Relaxed surfaces of ZnSiGa2As4 (I-42m)

Miller indices refer to the conventional cell with roughly a = 5.7 Å, c = 11.2 Å. A slab's termination, or an adsorbate's site, needn't be the most stable one. Unless it was free, the lattice is the bulk crystal's, which may come from another functional.

A (110) slab (12 As, 6 Ga, 3 Si and 3 Zn atoms), relaxed in r2SCAN with the first 8 atoms held:
24
Lattice="6.8434 0 0 -2.1994 6.4803 0 0 0 23.9576" pbc="T T F"
Ga 3.422 0 11.008
As 3.424 2.45 10.956
Ga -1.1 3.24 11.008
As -1.097 5.691 11.06
Si 0 0 13.001
As 0.029 2.368 13.001
Zn 2.322 3.24 13.001
As 2.411 5.692 13.001
As -1.218 5.777 6.628
As 3.299 2.54 6.966
Ga 3.038 0.136 7.465
Ga 5.492 3.559 7.465
Zn -2.104 6.412 8.884
As 0.099 2.408 9.02
Si 2.319 3.242 8.994
As 2.395 5.613 9.02
As -1.085 5.682 14.922
Ga -1.063 3.235 15.049
Ga 1.239 6.447 15.049
As 3.453 2.429 15.069
Si 1.988 3.479 16.52
Zn 6.515 0.235 16.566
As -0.017 2.584 17.199
As 2.192 5.666 17.199

A (102) slab (24 As, 12 Ga, 6 Si and 6 Zn atoms), relaxed in r2SCAN:
48
Lattice="5.6374 0 0 0 15.8394 0 0 0 23.9401" pbc="T T F"
As 4.099 2.015 6.672
As 4.251 6.03 6.731
As 4.24 9.795 6.862
As 4.046 13.808 6.887
Zn 5.29 0.027 7.397
Ga 5.291 3.93 7.438
Si 5.339 7.865 7.537
Ga 5.349 11.884 7.527
Ga 2.987 1.927 8.845
Zn 2.938 5.885 8.892
Si 2.921 13.852 8.939
As 1.488 3.908 9.049
As 1.479 7.865 9.009
Ga 2.878 9.876 8.957
As 1.534 15.771 8.957
As 1.549 11.912 9.064
As 4.342 1.977 10.932
As 4.36 5.821 10.926
As 4.262 13.823 10.916
Si 0.108 3.891 10.992
As 4.268 9.839 10.998
Zn 0.071 11.837 11.045
Ga 0.107 15.791 10.971
Ga 0.073 7.86 11.062
Zn 2.89 1.89 12.895
As 1.449 3.888 12.942
Ga 2.892 5.867 12.878
Si 2.926 9.837 12.948
As 1.541 7.906 13.014
As 1.524 11.75 13.008
Ga 2.926 13.776 12.969
As 1.444 15.744 13.024
As 4.368 1.815 14.876
As 4.298 5.862 14.931
As 4.307 9.819 14.891
Ga 0.059 3.851 14.984
Zn 0.119 7.842 15.048
As 4.353 13.795 14.983
Si 0.102 15.714 15.001
Ga 0.169 11.801 15.095
Ga 2.53 1.843 16.413
Si 2.52 5.862 16.403
Ga 2.473 9.797 16.502
Zn 2.472 13.7 16.543
As 1.422 3.932 17.078
As 1.227 15.758 17.053
As 1.433 7.697 17.209
As 1.28 11.713 17.268

A (211) slab (20 As, 10 Ga, 5 Si and 5 Zn atoms), relaxed in r2SCAN with the first 14 atoms held:
40
Lattice="6.8434 0 0 -0.1225 10.5061 0 0 0 25.8707" pbc="T T F"
As 2.228 2.293 10.989
Ga 3.299 8.237 11.273
As 0.98 8.988 11.524
Si 2.199 4.483 11.888
As -0.033 5.212 12.187
Ga 1.1 0.729 12.502
As 5.623 1.44 12.85
Zn 6.721 7.481 13.117
As 4.428 8.288 13.448
Ga 5.621 3.727 13.732
As 3.301 4.477 13.983
Si 4.399 10.479 14.346
As 2.289 0.702 14.645
Ga 3.299 6.725 14.961
As 2.156 3.705 7.104
As 0.857 10.427 7.727
Si 3.919 2.476 7.78
Ga 3.331 0.119 8.111
As 6.613 6.869 8.25
Zn 1.877 5.713 8.483
Ga 1.056 2.17 8.753
As 5.665 3.097 9.127
Si 0.018 8.924 9.363
As 4.613 9.674 9.785
Ga 5.702 5.406 9.981
As 3.331 5.954 10.403
Zn 4.543 1.486 10.685
As 0.997 7.474 15.185
Zn 2.309 2.939 15.688
As -0.009 3.82 15.929
Ga 1.045 9.641 16.305
As 5.608 0.041 16.469
Si 0.006 6.07 16.754
Ga 5.192 2.43 17.034
As 4.625 6.761 17.071
Zn 3.931 9.036 17.615
As 3.117 2.839 18.075
Ga 3.072 5.222 18.056
As 1.755 9.032 18.595
As 1.165 6.573 18.79

A (101) slab (24 As, 12 Ga, 6 Si and 6 Zn atoms), relaxed in r2SCAN with the first 22 atoms held:
48
Lattice="6.8434 0 0 -2.1994 10.274 0 0 0 29.0259" pbc="T T F"
As -0.029 1.6 11.321
As 2.293 6.737 11.321
Zn 4.521 1.05 11.999
Zn 0 6.187 11.999
As 3.419 3.135 12.676
As -1.102 8.272 12.676
Ga 1.1 2.596 13.256
Ga 3.422 7.733 13.256
As -0.089 4.64 13.901
As 2.233 9.777 13.901
Si 4.521 4.143 14.513
Si 0 9.28 14.513
As 1.097 1.01 15.124
As 3.419 6.147 15.124
Ga 5.621 0.552 15.77
Ga 1.1 5.689 15.77
As 4.493 2.65 16.35
As -0.029 7.787 16.35
Zn 2.199 2.099 17.027
Zn 4.521 7.236 17.027
As 1.097 4.184 17.704
As 3.419 9.321 17.704
As 1.435 7.322 7.417
As 5.714 2.43 7.497
Zn 6.426 0.252 7.779
Ga -0.536 6.775 8.54
Ga 3.66 1.829 8.706
As 2.202 3.74 8.659
As 4.586 8.54 8.918
Si 2.275 8.104 9.391
Si 0.069 3.083 9.467
As 5.731 5.047 10.113
As 1.245 10.165 10.111
Ga 3.348 4.624 10.676
Ga -1.094 9.787 10.755
Ga 1.096 8.833 18.244
Ga 5.662 3.568 18.359
As 4.361 5.633 18.879
As 2.082 0.552 18.963
Si 6.655 0.134 19.558
Si 2.154 5.03 19.643
As 0.993 7.096 20.058
Ga 3.286 2.107 20.415
As 5.716 2.147 20.384
Ga -1.405 7.087 20.426
Zn 2.603 8.199 21.306
As 2.148 3.846 21.559
As 4.72 9.095 21.585
